Relaxed structures from a DFT study of the etch step (*Si)GeCl3 → *SiCl + GeCl2(g) (GeCl2 leaving; once the site has reacted with 2 Cl2) on Si0.5Ge0.5(100)-(2×1), with one Cl on each dimer atom

They can include metastable forms and reference structures, such as a clean host or a free molecule. Learned potentials proposed many of the starting structures, and made any amorphous part.

A slab (Cl10Ge27H16Si28), relaxed in r2SCAN+rVV10 with the first 32 atoms held:
81
Lattice="11.0667 0 0 0 11.0667 0 0 0 27.5" pbc="T T F"
H 3.596 0.844 6.008
H 9.13 0.837 6.006
H 4.704 1.918 6.013
H 10.255 1.961 6.027
H 0.814 3.578 6.035
H 6.37 3.603 6.013
H 1.926 4.693 6.019
H 7.489 4.716 6.039
H 9.122 6.337 6.039
H 3.593 6.368 6
H 4.722 7.494 6.027
H 10.248 7.492 6.04
H 0.82 9.111 6.042
H 6.348 9.117 6.04
H 1.931 10.231 6.012
H 7.464 10.232 6.009
Ge 2.767 0 6.954
Ge 8.3 0 6.954
Si 0 2.767 6.954
Ge 5.533 2.767 6.954
Ge 2.767 5.533 6.954
Si 8.3 5.533 6.954
Si 0 8.3 6.954
Si 5.533 8.3 6.954
Si 1.383 1.383 8.337
Ge 6.917 1.383 8.337
Si 4.15 4.15 8.337
Ge 9.683 4.15 8.337
Si 1.383 6.917 8.337
Si 6.917 6.917 8.337
Ge 4.15 9.683 8.337
Ge 9.683 9.683 8.337
Si 2.723 2.804 9.669
Si 0.045 5.529 9.711
Ge 5.542 5.524 9.7
Si 8.271 8.296 9.676
Si 5.562 11.04 9.704
Ge 0.019 0.028 9.765
Ge 8.34 2.741 9.751
Ge 2.698 8.301 9.769
Ge 4.112 1.36 10.963
Si 6.93 4.125 11.029
Ge 9.658 6.92 11.023
Si 1.365 4.135 11.124
Ge 6.956 9.676 11.145
Si 9.771 1.456 11.168
Ge 4.152 6.909 11.159
Si 1.305 9.671 11.184
Ge 5.524 2.757 12.348
Si 8.289 5.489 12.32
Si 2.781 11.045 12.371
Ge 8.408 0.079 12.534
Si 5.541 8.288 12.539
Si 0.058 2.792 12.604
Ge 2.729 5.501 12.574
Ge 10.874 8.33 12.607
Si 6.818 6.673 13.679
Si 1.56 1.357 13.841
Si 4.153 9.725 13.778
Ge 6.885 1.421 13.866
Ge 4.169 4.038 13.917
Ge 9.634 4.264 13.894
Ge 1.313 6.958 13.946
Si 9.818 10.017 14.097
Si 5.141 0.34 15.048
Ge 3.447 2.079 15.134
Ge 7.74 3.321 15.129
Si 5.955 5.013 15.069
Cl 8.112 7.475 15.067
Ge 2.351 8.847 15.085
Si 0.735 10.695 15.131
Si 11.049 5.58 15.342
Cl 8.635 10.28 15.813
Cl 1.111 4.104 16.205
Cl 5.551 5.723 16.943
Cl 10.393 6.645 16.965
Cl 5.572 10.8 16.953
Cl 0.486 0.176 17.088
Cl 2.868 8.327 17.117
Cl 8.274 2.873 17.173
Cl 3.383 2.379 17.286

A slab (Cl10Ge27H16Si28), relaxed in r2SCAN+rVV10 with the first 32 atoms held:
81
Lattice="11.0667 0 0 0 11.0667 0 0 0 27.5" pbc="T T F"
H 3.596 0.844 6.008
H 9.13 0.837 6.006
H 4.704 1.918 6.013
H 10.255 1.961 6.027
H 0.814 3.578 6.035
H 6.37 3.603 6.013
H 1.926 4.693 6.019
H 7.489 4.716 6.039
H 9.122 6.337 6.039
H 3.593 6.368 6
H 4.722 7.494 6.027
H 10.248 7.492 6.04
H 0.82 9.111 6.042
H 6.348 9.117 6.04
H 1.931 10.231 6.012
H 7.464 10.232 6.009
Ge 2.767 0 6.954
Ge 8.3 0 6.954
Si 0 2.767 6.954
Ge 5.533 2.767 6.954
Ge 2.767 5.533 6.954
Si 8.3 5.533 6.954
Si 0 8.3 6.954
Si 5.533 8.3 6.954
Si 1.383 1.383 8.337
Ge 6.917 1.383 8.337
Si 4.15 4.15 8.337
Ge 9.683 4.15 8.337
Si 1.383 6.917 8.337
Si 6.917 6.917 8.337
Ge 4.15 9.683 8.337
Ge 9.683 9.683 8.337
Si 2.722 2.805 9.669
Si 0.045 5.529 9.711
Ge 5.542 5.523 9.701
Si 8.271 8.297 9.676
Si 5.562 11.04 9.704
Ge 0.019 0.027 9.765
Ge 8.34 2.742 9.751
Ge 2.699 8.3 9.77
Ge 4.111 1.36 10.962
Si 6.93 4.125 11.03
Ge 9.657 6.919 11.023
Si 1.365 4.136 11.124
Ge 6.955 9.676 11.145
Si 9.773 1.457 11.166
Ge 4.154 6.909 11.163
Si 1.305 9.669 11.183
Ge 5.523 2.757 12.348
Si 8.289 5.488 12.321
Si 2.779 11.044 12.37
Ge 8.408 0.082 12.529
Si 5.545 8.288 12.544
Si 0.058 2.793 12.604
Ge 2.727 5.502 12.576
Ge 10.872 8.329 12.605
Si 6.821 6.671 13.685
Si 1.559 1.357 13.839
Si 4.151 9.725 13.778
Ge 6.885 1.421 13.864
Ge 4.166 4.036 13.918
Ge 9.633 4.263 13.896
Ge 1.309 6.959 13.948
Si 9.816 10.017 14.088
Si 5.141 0.338 15.046
Ge 3.447 2.075 15.134
Ge 7.738 3.32 15.128
Si 5.951 5.01 15.069
Cl 8.124 7.442 15.083
Ge 2.347 8.849 15.086
Si 0.729 10.697 15.129
Si 11.049 5.577 15.344
Cl 8.625 10.263 15.798
Cl 1.122 4.102 16.195
Cl 5.544 5.717 16.944
Cl 10.406 6.629 16.98
Cl 5.572 10.799 16.951
Cl 0.472 0.18 17.084
Cl 2.864 8.329 17.118
Cl 8.271 2.87 17.173
Cl 3.381 2.367 17.287

A slab (Cl10Ge27H16Si28), relaxed in r2SCAN+rVV10 with the first 32 atoms held:
81
Lattice="11.0667 0 0 0 11.0667 0 0 0 27.5" pbc="T T F"
H 3.596 0.844 6.008
H 9.13 0.837 6.005
H 4.705 1.918 6.013
H 10.255 1.961 6.027
H 0.814 3.578 6.035
H 6.37 3.603 6.013
H 1.926 4.693 6.019
H 7.489 4.716 6.039
H 9.122 6.337 6.039
H 3.593 6.367 6
H 4.722 7.495 6.027
H 10.248 7.492 6.04
H 0.82 9.111 6.042
H 6.348 9.117 6.04
H 1.931 10.231 6.012
H 7.464 10.232 6.009
Ge 2.767 0 6.954
Ge 8.3 0 6.954
Si 0 2.767 6.954
Ge 5.533 2.767 6.954
Ge 2.767 5.533 6.954
Si 8.3 5.533 6.954
Si 0 8.3 6.954
Si 5.533 8.3 6.954
Si 1.383 1.383 8.337
Ge 6.917 1.383 8.337
Si 4.15 4.15 8.337
Ge 9.683 4.15 8.337
Si 1.383 6.917 8.337
Si 6.917 6.917 8.337
Ge 4.15 9.683 8.337
Ge 9.683 9.683 8.337
Ge 0.009 0.035 9.746
Si 2.724 2.81 9.669
Si 0.037 5.519 9.707
Ge 5.548 5.518 9.723
Ge 2.737 8.284 9.708
Si 8.264 8.291 9.677
Si 5.559 11.035 9.702
Ge 8.32 2.787 9.819
Ge 4.137 1.385 10.956
Ge 9.654 6.908 11.017
Si 1.355 4.132 11.124
Ge 4.082 6.861 11.145
Ge 6.892 9.615 11.144
Si 1.424 9.708 11.052
Si 9.722 1.386 11.192
Si 6.967 4.254 11.169
Si 2.799 0.003 12.357
Ge 5.545 2.771 12.353
Ge 0.021 8.313 12.353
Si 0.036 2.758 12.542
Si 5.433 8.231 12.515
Ge 2.686 5.481 12.645
Si 8.305 5.687 12.565
Ge 8.348 11.028 12.565
Si 1.544 1.385 13.795
Si 4.106 9.712 13.784
Si 9.971 9.795 13.801
Ge 6.865 1.374 13.851
Ge 4.177 4.004 13.944
Ge 9.663 4.188 13.877
Si 6.637 6.808 13.957
Ge 1.24 6.988 13.992
Si 5.12 0.326 15.047
Si 0.619 10.755 15.021
Ge 3.407 2.042 15.133
Ge 7.777 3.23 15.119
Si 5.974 4.898 15.149
Ge 2.26 8.918 15.097
Si 10.975 5.509 15.353
Cl 9.415 8.589 15.371
Cl 6.532 8.11 15.596
Cl 1.36 4.368 16.235
Cl 11.054 0.209 16.896
Cl 9.784 6.022 16.944
Cl 5.684 10.938 16.961
Cl 8.285 2.687 17.145
Cl 5.486 5.284 17.099
Cl 2.769 8.456 17.146
Cl 3.121 2.123 17.286
